Relaxed structures from a DFT study of an adlayer of C6H6 on Al-terminated Al3Ti(110)

They can include metastable forms and reference structures, such as a clean host or a free molecule. Learned potentials proposed many of the starting structures, and made any amorphous part.

A slab (Al88C24H24Ti24), relaxed in rev-vdW-DF2 with the first 64 atoms held:
160
Lattice="13.8447 0 0 -3.1364 13.4847 0 0 0 27.5" pbc="T T F"
Al 2.4 0.843 6
Al 9.322 0.843 6
Al 0.277 2.528 6
Al 7.2 2.528 6
Al 5.077 4.214 6
Al 11.999 4.214 6
Al 2.954 5.9 6
Al 9.877 5.9 6
Al 0.832 7.585 6
Al 7.754 7.585 6
Al -1.291 9.271 6
Al 5.631 9.271 6
Al 3.509 10.956 6
Al 10.431 10.956 6
Al 1.386 12.642 6
Al 8.309 12.642 6
Al 0 0 7.355
Ti 6.922 0 7.355
Al 4.8 1.686 7.355
Ti 11.722 1.686 7.355
Ti 2.677 3.371 7.355
Al 9.599 3.371 7.355
Al 0.554 5.057 7.355
Ti 7.477 5.057 7.355
Ti -1.568 6.742 7.355
Al 5.354 6.742 7.355
Ti 3.232 8.428 7.355
Al 10.154 8.428 7.355
Al 1.109 10.114 7.355
Ti 8.031 10.114 7.355
Ti -1.014 11.799 7.355
Al 5.909 11.799 7.355
Al 2.4 0.843 8.71
Al 9.322 0.843 8.71
Al 0.277 2.528 8.71
Al 7.2 2.528 8.71
Al 5.077 4.214 8.71
Al 11.999 4.214 8.71
Al 2.954 5.9 8.71
Al 9.877 5.9 8.71
Al 0.832 7.585 8.71
Al 7.754 7.585 8.71
Al -1.291 9.271 8.71
Al 5.631 9.271 8.71
Al 3.509 10.956 8.71
Al 10.431 10.956 8.71
Al 1.386 12.642 8.71
Al 8.309 12.642 8.71
Ti 0 0 10.066
Al 6.922 0 10.066
Ti 4.8 1.686 10.066
Al 11.722 1.686 10.066
Al 2.677 3.371 10.066
Ti 9.599 3.371 10.066
Ti 0.554 5.057 10.066
Al 7.477 5.057 10.066
Al -1.568 6.742 10.066
Ti 5.354 6.742 10.066
Al 3.232 8.428 10.066
Ti 10.154 8.428 10.066
Ti 1.109 10.114 10.066
Al 8.031 10.114 10.066
Al -1.014 11.799 10.066
Ti 5.909 11.799 10.066
Al 2.399 0.842 11.406
Al 9.322 0.844 11.409
Al 0.277 2.529 11.418
Al 7.199 2.528 11.419
Al 5.077 4.213 11.418
Al 11.999 4.214 11.418
Al 2.956 5.9 11.407
Al 9.877 5.898 11.405
Al 0.832 7.586 11.407
Al 7.753 7.585 11.407
Al -1.291 9.27 11.419
Al 5.632 9.271 11.419
Al 3.509 10.957 11.418
Al 10.431 10.956 11.419
Al 1.386 12.64 11.408
Al 8.309 12.643 11.407
Ti 6.922 0 12.775
Ti 11.718 1.681 12.786
Ti 2.677 3.371 12.774
Ti 7.481 5.062 12.784
Ti -1.568 6.742 12.775
Ti 3.227 8.422 12.785
Ti 8.031 10.114 12.775
Ti -1.009 11.804 12.785
Al 0 0 12.979
Al 4.798 1.683 12.963
Al 9.599 3.372 12.978
Al 0.557 5.059 12.963
Al 5.354 6.742 12.977
Al 10.152 8.426 12.963
Al 1.109 10.112 12.977
Al 5.911 11.802 12.963
Al 2.402 0.848 14.058
Al 9.316 0.842 14.062
Al 0.279 2.534 14.062
Al 7.195 2.526 14.064
Al 5.077 4.208 14.062
Al 12.006 4.216 14.061
Al 2.955 5.893 14.059
Al 9.882 5.902 14.056
Al 0.827 7.583 14.06
Al 7.754 7.591 14.058
Al -1.296 9.267 14.065
Al 5.632 9.276 14.064
Al 3.513 10.957 14.062
Al 10.431 10.95 14.063
Al 1.393 12.643 14.06
Al 8.307 12.637 14.06
H 5.365 11.879 16.932
H 5.204 1.629 17.014
H 2.832 2.376 17.028
H 11.138 7.172 17.018
H 7.697 11.018 16.957
H 1.345 4.455 17.069
H -0.395 6.228 17.096
C 10.09 6.893 17.15
H 9.389 8.936 17.104
C 7.507 12.078 17.14
C 6.196 12.561 17.131
C 4.403 0.899 17.156
C 3.07 1.318 17.157
H 10.499 4.771 17.206
C 1.635 5.501 17.195
C 9.728 5.544 17.249
C 0.657 6.497 17.208
C 9.107 7.884 17.199
C 2.041 0.38 17.312
C 9.09 0.437 17.339
H 0.999 0.712 17.303
H 8.066 0.817 17.323
H 3.749 5.067 17.303
C 2.985 5.847 17.315
C 7.763 7.525 17.342
C 1.029 7.839 17.346
H 2.61 12.696 17.29
C 1.569 13.026 17.299
C 8.385 5.188 17.398
C 7.403 6.178 17.444
H 6.994 8.301 17.379
H 0.261 8.616 17.352
H 9.599 12.574 17.365
C 8.574 12.955 17.365
H 8.099 4.136 17.457
H 6.353 5.897 17.543
C 3.354 7.188 17.455
H 4.409 7.46 17.536
C 2.377 8.183 17.472
C 0.539 12.092 17.457
C -0.792 12.511 17.466
C 11.467 0.828 17.583
C 10.158 1.311 17.568
H 2.67 9.231 17.565
H 0.779 11.031 17.56
H -1.594 11.777 17.572
H 12.3 1.515 17.75
H 9.967 2.374 17.729

A slab (Al88C24H24Ti24), relaxed in rev-vdW-DF2 with the first 64 atoms held:
160
Lattice="13.8447 0 0 -3.1364 13.4847 0 0 0 27.5" pbc="T T F"
Al 2.4 0.843 6
Al 9.322 0.843 6
Al 0.277 2.528 6
Al 7.2 2.528 6
Al 5.077 4.214 6
Al 11.999 4.214 6
Al 2.954 5.9 6
Al 9.877 5.9 6
Al 0.832 7.585 6
Al 7.754 7.585 6
Al -1.291 9.271 6
Al 5.631 9.271 6
Al 3.509 10.956 6
Al 10.431 10.956 6
Al 1.386 12.642 6
Al 8.309 12.642 6
Al 0 0 7.355
Ti 6.922 0 7.355
Al 4.8 1.686 7.355
Ti 11.722 1.686 7.355
Ti 2.677 3.371 7.355
Al 9.599 3.371 7.355
Al 0.554 5.057 7.355
Ti 7.477 5.057 7.355
Ti -1.568 6.742 7.355
Al 5.354 6.742 7.355
Ti 3.232 8.428 7.355
Al 10.154 8.428 7.355
Al 1.109 10.114 7.355
Ti 8.031 10.114 7.355
Ti -1.014 11.799 7.355
Al 5.909 11.799 7.355
Al 2.4 0.843 8.71
Al 9.322 0.843 8.71
Al 0.277 2.528 8.71
Al 7.2 2.528 8.71
Al 5.077 4.214 8.71
Al 11.999 4.214 8.71
Al 2.954 5.9 8.71
Al 9.877 5.9 8.71
Al 0.832 7.585 8.71
Al 7.754 7.585 8.71
Al -1.291 9.271 8.71
Al 5.631 9.271 8.71
Al 3.509 10.956 8.71
Al 10.431 10.956 8.71
Al 1.386 12.642 8.71
Al 8.309 12.642 8.71
Ti 0 0 10.066
Al 6.922 0 10.066
Ti 4.8 1.686 10.066
Al 11.722 1.686 10.066
Al 2.677 3.371 10.066
Ti 9.599 3.371 10.066
Ti 0.554 5.057 10.066
Al 7.477 5.057 10.066
Al -1.568 6.742 10.066
Ti 5.354 6.742 10.066
Al 3.232 8.428 10.066
Ti 10.154 8.428 10.066
Ti 1.109 10.114 10.066
Al 8.031 10.114 10.066
Al -1.014 11.799 10.066
Ti 5.909 11.799 10.066
Al 2.398 0.843 11.405
Al 9.322 0.844 11.407
Al 0.277 2.529 11.418
Al 7.199 2.528 11.418
Al 5.077 4.214 11.418
Al 11.999 4.214 11.418
Al 2.955 5.9 11.408
Al 9.877 5.899 11.406
Al 0.831 7.586 11.407
Al 7.753 7.585 11.406
Al -1.291 9.271 11.418
Al 5.631 9.271 11.418
Al 3.509 10.957 11.418
Al 10.431 10.956 11.418
Al 1.386 12.641 11.406
Al 8.309 12.643 11.408
Ti 6.922 0 12.775
Ti 11.718 1.68 12.786
Ti 2.677 3.37 12.774
Ti 7.481 5.062 12.784
Ti -1.569 6.742 12.775
Ti 3.227 8.422 12.785
Ti 8.031 10.113 12.775
Ti -1.01 11.805 12.784
Al 0 -0.001 12.977
Al 4.797 1.682 12.964
Al 9.599 3.371 12.977
Al 0.556 5.059 12.962
Al 5.354 6.741 12.977
Al 10.151 8.425 12.964
Al 1.108 10.113 12.977
Al 5.911 11.802 12.962
Al 2.399 0.847 14.057
Al 9.316 0.841 14.06
Al 0.277 2.533 14.062
Al 7.194 2.527 14.063
Al 5.076 4.208 14.062
Al 12.004 4.215 14.062
Al 2.954 5.893 14.06
Al 9.881 5.9 14.057
Al 0.825 7.583 14.06
Al 7.753 7.59 14.058
Al -1.297 9.269 14.062
Al 5.631 9.275 14.062
Al 3.513 10.957 14.062
Al 10.43 10.951 14.063
Al 1.391 12.642 14.058
Al 8.308 12.636 14.061
H 6.854 11.015 16.947
H 4.91 12.569 16.933
H 3.607 2.314 17.034
H 1.534 4.298 16.976
H -0.407 5.856 16.972
H 11.012 7.488 17.029
H 9.068 9.042 17.036
H 5.604 0.83 17.056
C 1.691 5.366 17.144
C 0.602 6.24 17.141
C 7.005 12.081 17.134
C 5.915 12.952 17.127
C 4.605 0.403 17.172
C 3.484 1.236 17.16
C 10 7.097 17.159
C 8.909 7.969 17.163
C 2.204 0.685 17.285
C 9.251 0.836 17.338
H 1.328 1.338 17.272
H 8.396 1.516 17.329
H 10.646 5.038 17.291
H 3.835 5.18 17.334
C 9.792 5.72 17.297
C 2.984 5.865 17.334
C 7.612 7.463 17.305
C 0.808 7.611 17.329
H 6.76 8.146 17.307
H -0.046 8.293 17.325
H 2.184 11.853 17.317
C 1.307 12.505 17.308
C 8.496 5.216 17.443
C 7.407 6.088 17.447
H 9.147 11.896 17.356
C 0.028 11.956 17.437
C 8.294 12.579 17.353
C -1.091 12.789 17.426
H 8.335 4.141 17.538
H 6.393 5.694 17.546
C 3.188 7.234 17.526
C 2.1 8.107 17.523
H -0.096 10.876 17.53
H -2.092 12.359 17.509
C 11.628 0.461 17.569
C 10.538 1.332 17.562
H 12.636 0.848 17.732
H 10.693 2.401 17.719
H 4.199 7.623 17.664
H 2.26 9.179 17.66

A slab (Al88C24H24Ti24), relaxed in rev-vdW-DF2 with the first 64 atoms held:
160
Lattice="13.8447 0 0 -3.1364 13.4847 0 0 0 27.5" pbc="T T F"
Al 2.4 0.843 6
Al 9.322 0.843 6
Al 0.277 2.528 6
Al 7.2 2.528 6
Al 5.077 4.214 6
Al 11.999 4.214 6
Al 2.954 5.9 6
Al 9.877 5.9 6
Al 0.832 7.585 6
Al 7.754 7.585 6
Al -1.291 9.271 6
Al 5.631 9.271 6
Al 3.509 10.956 6
Al 10.431 10.956 6
Al 1.386 12.642 6
Al 8.309 12.642 6
Al 0 0 7.355
Ti 6.922 0 7.355
Al 4.8 1.686 7.355
Ti 11.722 1.686 7.355
Ti 2.677 3.371 7.355
Al 9.599 3.371 7.355
Al 0.554 5.057 7.355
Ti 7.477 5.057 7.355
Ti -1.568 6.742 7.355
Al 5.354 6.742 7.355
Ti 3.232 8.428 7.355
Al 10.154 8.428 7.355
Al 1.109 10.114 7.355
Ti 8.031 10.114 7.355
Ti -1.014 11.799 7.355
Al 5.909 11.799 7.355
Al 2.4 0.843 8.71
Al 9.322 0.843 8.71
Al 0.277 2.528 8.71
Al 7.2 2.528 8.71
Al 5.077 4.214 8.71
Al 11.999 4.214 8.71
Al 2.954 5.9 8.71
Al 9.877 5.9 8.71
Al 0.832 7.585 8.71
Al 7.754 7.585 8.71
Al -1.291 9.271 8.71
Al 5.631 9.271 8.71
Al 3.509 10.956 8.71
Al 10.431 10.956 8.71
Al 1.386 12.642 8.71
Al 8.309 12.642 8.71
Ti 0 0 10.066
Al 6.922 0 10.066
Ti 4.8 1.686 10.066
Al 11.722 1.686 10.066
Al 2.677 3.371 10.066
Ti 9.599 3.371 10.066
Ti 0.554 5.057 10.066
Al 7.477 5.057 10.066
Al -1.568 6.742 10.066
Ti 5.354 6.742 10.066
Al 3.232 8.428 10.066
Ti 10.154 8.428 10.066
Ti 1.109 10.114 10.066
Al 8.031 10.114 10.066
Al -1.014 11.799 10.066
Ti 5.909 11.799 10.066
Al 2.398 0.843 11.404
Al 9.321 0.844 11.407
Al 0.277 2.528 11.418
Al 7.199 2.529 11.418
Al 5.076 4.214 11.419
Al 11.999 4.214 11.418
Al 2.955 5.9 11.406
Al 9.876 5.898 11.405
Al 0.831 7.586 11.406
Al 7.752 7.585 11.405
Al -1.292 9.271 11.418
Al 5.631 9.271 11.418
Al 3.508 10.957 11.417
Al 10.43 10.956 11.419
Al 1.386 12.641 11.405
Al 8.309 12.642 11.406
Ti 6.921 0 12.774
Ti 11.716 1.68 12.785
Ti 2.675 3.371 12.774
Ti 7.479 5.063 12.783
Ti 12.274 6.742 12.774
Ti 3.225 8.422 12.784
Ti 8.03 10.114 12.774
Ti -1.011 11.805 12.783
Al 13.843 0 12.978
Al 4.796 1.683 12.963
Al 9.597 3.372 12.977
Al 0.555 5.059 12.962
Al 5.352 6.742 12.977
Al 10.149 8.425 12.964
Al 1.106 10.113 12.977
Al 5.91 11.803 12.963
Al 2.399 0.849 14.055
Al 9.313 0.842 14.059
Al 0.276 2.535 14.061
Al 7.193 2.528 14.062
Al 5.074 4.209 14.063
Al 12.002 4.216 14.062
Al 2.952 5.893 14.057
Al 9.879 5.901 14.056
Al 0.823 7.583 14.057
Al 7.75 7.591 14.056
Al -1.299 9.269 14.061
Al 5.63 9.277 14.061
Al 3.511 10.958 14.06
Al 10.429 10.951 14.062
Al 1.39 12.643 14.056
Al 8.306 12.637 14.059
H 5.425 11.758 16.937
H 5.434 1.181 17.02
H 3.241 2.352 17.022
H 1.467 4.347 17.017
H -0.446 5.936 16.997
H 7.804 11.033 16.992
C 4.511 0.609 17.139
C 3.278 1.266 17.137
C 0.572 6.309 17.14
H 11.065 7.185 17.059
H 9.326 8.96 17.081
C 7.552 12.086 17.138
C 6.216 12.491 17.113
H 7.99 0.677 17.242
H 10.406 4.791 17.25
C 1.645 5.417 17.151
C 10.012 6.914 17.165
C 9.035 7.911 17.179
C 9.033 0.357 17.273
C 2.093 0.531 17.265
H 1.13 1.046 17.261
H 3.789 5.198 17.313
C 9.639 5.569 17.266
C 2.95 5.898 17.306
C 7.685 7.563 17.291
C 0.803 7.681 17.285
H 6.92 8.344 17.3
H -0.039 8.377 17.277
H 2.386 12.186 17.262
C 1.422 12.7 17.262
H 9.611 12.71 17.345
C 8.567 13.03 17.335
H 7.998 4.172 17.448
C 8.29 5.222 17.385
C 7.314 6.219 17.396
C 2.107 8.16 17.445
C 0.237 11.968 17.391
C -0.993 12.625 17.395
C 11.383 0.893 17.509
C 10.048 1.299 17.476
H 6.259 5.948 17.471
C 3.18 7.269 17.455
H 2.289 9.233 17.545
H 0.274 10.879 17.474
H -1.917 12.048 17.479
H 9.796 2.354 17.599
H 4.2 7.644 17.563
H 12.176 1.63 17.651

A slab (Al88C24H24Ti24), relaxed in rev-vdW-DF2 with the first 64 atoms held:
160
Lattice="13.8447 0 0 -3.1364 13.4847 0 0 0 27.5" pbc="T T F"
Al 2.4 0.843 6
Al 9.322 0.843 6
Al 0.277 2.528 6
Al 7.2 2.528 6
Al 5.077 4.214 6
Al 11.999 4.214 6
Al 2.954 5.9 6
Al 9.877 5.9 6
Al 0.832 7.585 6
Al 7.754 7.585 6
Al -1.291 9.271 6
Al 5.631 9.271 6
Al 3.509 10.956 6
Al 10.431 10.956 6
Al 1.386 12.642 6
Al 8.309 12.642 6
Al 0 0 7.355
Ti 6.922 0 7.355
Al 4.8 1.686 7.355
Ti 11.722 1.686 7.355
Ti 2.677 3.371 7.355
Al 9.599 3.371 7.355
Al 0.554 5.057 7.355
Ti 7.477 5.057 7.355
Ti -1.568 6.742 7.355
Al 5.354 6.742 7.355
Ti 3.232 8.428 7.355
Al 10.154 8.428 7.355
Al 1.109 10.114 7.355
Ti 8.031 10.114 7.355
Ti -1.014 11.799 7.355
Al 5.909 11.799 7.355
Al 2.4 0.843 8.71
Al 9.322 0.843 8.71
Al 0.277 2.528 8.71
Al 7.2 2.528 8.71
Al 5.077 4.214 8.71
Al 11.999 4.214 8.71
Al 2.954 5.9 8.71
Al 9.877 5.9 8.71
Al 0.832 7.585 8.71
Al 7.754 7.585 8.71
Al -1.291 9.271 8.71
Al 5.631 9.271 8.71
Al 3.509 10.956 8.71
Al 10.431 10.956 8.71
Al 1.386 12.642 8.71
Al 8.309 12.642 8.71
Ti 0 0 10.066
Al 6.922 0 10.066
Ti 4.8 1.686 10.066
Al 11.722 1.686 10.066
Al 2.677 3.371 10.066
Ti 9.599 3.371 10.066
Ti 0.554 5.057 10.066
Al 7.477 5.057 10.066
Al -1.568 6.742 10.066
Ti 5.354 6.742 10.066
Al 3.232 8.428 10.066
Ti 10.154 8.428 10.066
Ti 1.109 10.114 10.066
Al 8.031 10.114 10.066
Al -1.014 11.799 10.066
Ti 5.909 11.799 10.066
Al 2.401 0.843 11.406
Al 9.322 0.841 11.408
Al 0.277 2.53 11.407
Al 7.198 2.528 11.405
Al 5.076 4.214 11.417
Al 11.999 4.214 11.418
Al 2.954 5.9 11.419
Al 9.876 5.9 11.419
Al 0.832 7.584 11.406
Al 7.755 7.586 11.407
Al -1.293 9.271 11.405
Al 5.631 9.272 11.405
Al 3.508 10.956 11.418
Al 10.431 10.957 11.418
Al 1.386 12.642 11.419
Al 8.308 12.643 11.419
Ti 6.926 0.006 12.785
Ti 11.722 1.687 12.774
Ti 2.672 3.366 12.786
Ti 7.475 5.057 12.773
Ti -1.565 6.748 12.784
Ti 3.231 8.429 12.774
Ti 8.026 10.108 12.785
Ti -1.015 11.8 12.774
Al 0.001 0.004 12.962
Al 4.8 1.686 12.978
Al 9.597 3.37 12.962
Al 0.554 5.058 12.977
Al 5.355 6.746 12.962
Al 10.154 8.429 12.976
Al 1.106 10.112 12.963
Al 5.908 11.8 12.978
Al 2.398 0.838 14.058
Al 9.329 0.846 14.059
Al 0.271 2.528 14.059
Al 7.2 2.535 14.057
Al 5.076 4.219 14.06
Al 11.993 4.213 14.062
Al 2.958 5.902 14.063
Al 9.874 5.895 14.063
Al 0.836 7.588 14.057
Al 7.754 7.58 14.058
Al -1.292 9.278 14.057
Al 5.625 9.269 14.056
Al 3.502 10.955 14.062
Al 10.431 10.963 14.062
Al 1.384 12.637 14.064
Al 8.312 12.644 14.063
H 13.145 0.398 16.951
H 9.782 3.562 16.999
H 5.862 6.207 17.005
H 4.268 8.114 16.974
H -1.628 12.746 17.001
C 0.209 0.981 17.126
C 9.082 2.734 17.139
H 7.332 3.998 17.063
C 6.23 7.227 17.149
C 5.334 8.298 17.128
H 1.911 9.235 17.09
H -0.065 10.743 17.086
C 1.45 0.342 17.151
H 10.634 1.232 17.22
C 7.707 2.977 17.166
C 0.906 8.817 17.189
C -0.203 9.664 17.186
C 2.617 1.088 17.348
C 9.559 1.425 17.253
C 6.81 1.912 17.319
H 5.734 2.105 17.326
C 0.135 2.368 17.292
H 13.009 2.868 17.27
H 8.298 6.627 17.333
H 1.597 6.772 17.295
C 0.727 7.433 17.294
C 7.597 7.465 17.32
C -1.492 9.128 17.289
C 5.805 9.607 17.286
H 11.486 9.794 17.285
H 5.101 10.443 17.265
C 8.661 0.363 17.407
H 3.587 0.586 17.365
C 7.287 0.607 17.444
C -0.561 6.899 17.401
C -1.669 7.745 17.398
C 2.542 2.473 17.52
C 1.302 3.112 17.49
H -0.701 5.818 17.466
H 11.169 7.326 17.461
C 8.066 8.773 17.48
C 7.17 9.843 17.466
H 5.901 12.825 17.488
H 3.45 13.26 17.546
H 1.245 4.196 17.611
H 9.135 8.959 17.607
H 7.542 10.864 17.576
H 3.452 3.058 17.663

A slab (Al88C30H30Ti24), relaxed in rev-vdW-DF2 with the first 64 atoms held:
172
Lattice="13.8447 0 0 -3.1364 13.4847 0 0 0 27.5" pbc="T T F"
Al 2.4 0.843 6
Al 9.322 0.843 6
Al 0.277 2.528 6
Al 7.2 2.528 6
Al 5.077 4.214 6
Al 11.999 4.214 6
Al 2.954 5.9 6
Al 9.877 5.9 6
Al 0.832 7.585 6
Al 7.754 7.585 6
Al -1.291 9.271 6
Al 5.631 9.271 6
Al 3.509 10.956 6
Al 10.431 10.956 6
Al 1.386 12.642 6
Al 8.309 12.642 6
Al 0 0 7.355
Ti 6.922 0 7.355
Al 4.8 1.686 7.355
Ti 11.722 1.686 7.355
Ti 2.677 3.371 7.355
Al 9.599 3.371 7.355
Al 0.554 5.057 7.355
Ti 7.477 5.057 7.355
Ti -1.568 6.742 7.355
Al 5.354 6.742 7.355
Ti 3.232 8.428 7.355
Al 10.154 8.428 7.355
Al 1.109 10.114 7.355
Ti 8.031 10.114 7.355
Ti -1.014 11.799 7.355
Al 5.909 11.799 7.355
Al 2.4 0.843 8.71
Al 9.322 0.843 8.71
Al 0.277 2.528 8.71
Al 7.2 2.528 8.71
Al 5.077 4.214 8.71
Al 11.999 4.214 8.71
Al 2.954 5.9 8.71
Al 9.877 5.9 8.71
Al 0.832 7.585 8.71
Al 7.754 7.585 8.71
Al -1.291 9.271 8.71
Al 5.631 9.271 8.71
Al 3.509 10.956 8.71
Al 10.431 10.956 8.71
Al 1.386 12.642 8.71
Al 8.309 12.642 8.71
Ti 0 0 10.066
Al 6.922 0 10.066
Ti 4.8 1.686 10.066
Al 11.722 1.686 10.066
Al 2.677 3.371 10.066
Ti 9.599 3.371 10.066
Ti 0.554 5.057 10.066
Al 7.477 5.057 10.066
Al -1.568 6.742 10.066
Ti 5.354 6.742 10.066
Al 3.232 8.428 10.066
Ti 10.154 8.428 10.066
Ti 1.109 10.114 10.066
Al 8.031 10.114 10.066
Al -1.014 11.799 10.066
Ti 5.909 11.799 10.066
Al 2.398 0.848 11.414
Al 9.321 0.831 11.415
Al 0.279 2.527 11.419
Al 7.199 2.53 11.409
Al 5.08 4.22 11.417
Al 12.003 4.207 11.41
Al 2.954 5.901 11.407
Al 9.883 5.895 11.394
Al 0.822 7.578 11.403
Al 7.76 7.603 11.428
Al -1.302 9.27 11.417
Al 3.507 10.96 11.395
Al 10.425 10.96 11.408
Al 1.378 12.649 11.405
Al 8.303 12.636 11.411
Al 5.64 9.27 11.506
Ti 3.17 8.438 12.745
Ti 6.908 0.008 12.767
Ti 11.721 1.677 12.774
Ti 2.684 3.385 12.79
Ti 7.491 5.06 12.78
Ti -1.559 6.722 12.778
Ti 8.043 10.09 12.848
Ti -1.031 11.807 12.778
Al 5.368 6.791 12.927
Al 10.2 8.418 12.891
Al 1.067 10.127 12.948
Al 13.841 0.006 12.961
Al 4.798 1.698 12.97
Al 9.608 3.363 12.97
Al 0.561 5.055 12.985
Al 5.868 11.752 12.998
Al 9.938 5.865 14.046
Al 0.822 7.599 14.036
Al 3.398 11.016 14.027
Al 10.455 10.958 14.05
Al 1.348 12.677 14.049
Al 8.299 12.655 14.048
Al 9.308 0.833 14.059
Al 2.388 0.861 14.057
Al 0.275 2.521 14.071
Al 7.192 2.526 14.059
Al 5.089 4.236 14.066
Al 12.017 4.19 14.072
Al 2.965 5.934 14.066
Al 7.834 7.464 14.076
Al -1.286 9.271 14.072
Al 5.299 9.243 14.264
H 7.766 10.06 14.863
C 7.733 9.017 15.374
C 6.321 8.983 15.99
H 9.813 8.682 16.192
H 6.006 7.96 16.298
C 8.829 9.121 16.39
H 10.839 2.579 16.744
H 8.721 3.905 16.693
H 1.154 5.871 16.678
H 9.55 12.358 16.836
H -1.838 12.724 16.817
H 4.235 1.771 16.923
C 10.845 3.639 17.012
C 9.659 4.379 16.993
H 2.646 7.833 17.049
C 6.177 9.922 17.124
C 5.139 1.213 17.177
C 2.096 5.749 17.221
H 1.01 12.775 17.179
H 6.373 2.982 17.294
C 9.676 5.736 17.331
H 8.751 6.319 17.318
C 1.959 13.306 17.299
C 6.347 1.891 17.365
H 12.971 3.674 17.392
C 12.048 4.259 17.368
C 2.931 6.851 17.434
H 5.174 10.225 17.446
H 1.809 3.629 17.531
C 8.582 9.802 17.537
C 9.992 13.116 17.488
C -2.47 13.317 17.485
C 3.125 12.592 17.587
C 7.512 1.174 17.654
C 2.459 4.489 17.705
C 12.062 5.613 17.717
C 10.877 6.349 17.699
H 3.086 11.504 17.677
H 8.456 1.704 17.805
C 7.267 10.35 17.816
C 4.335 13.267 17.756
H -0.845 6.092 18.006
H 10.886 7.406 17.971
H 5.249 12.706 17.962
C 4.133 6.692 18.127
H 11.232 0.223 18.332
C 12.313 0.384 18.334
C 1.232 0.783 18.337
H 2.315 0.934 18.347
H 4.784 7.552 18.299
H 9.371 9.937 18.283
C 3.659 4.333 18.401
C 4.498 5.432 18.607
H 7.152 11.028 18.666
H 3.946 3.353 18.788
C 12.879 1.337 19.184
C 0.417 1.535 19.186
H 5.437 5.307 19.151
H 12.242 1.928 19.844
H 0.86 2.278 19.852
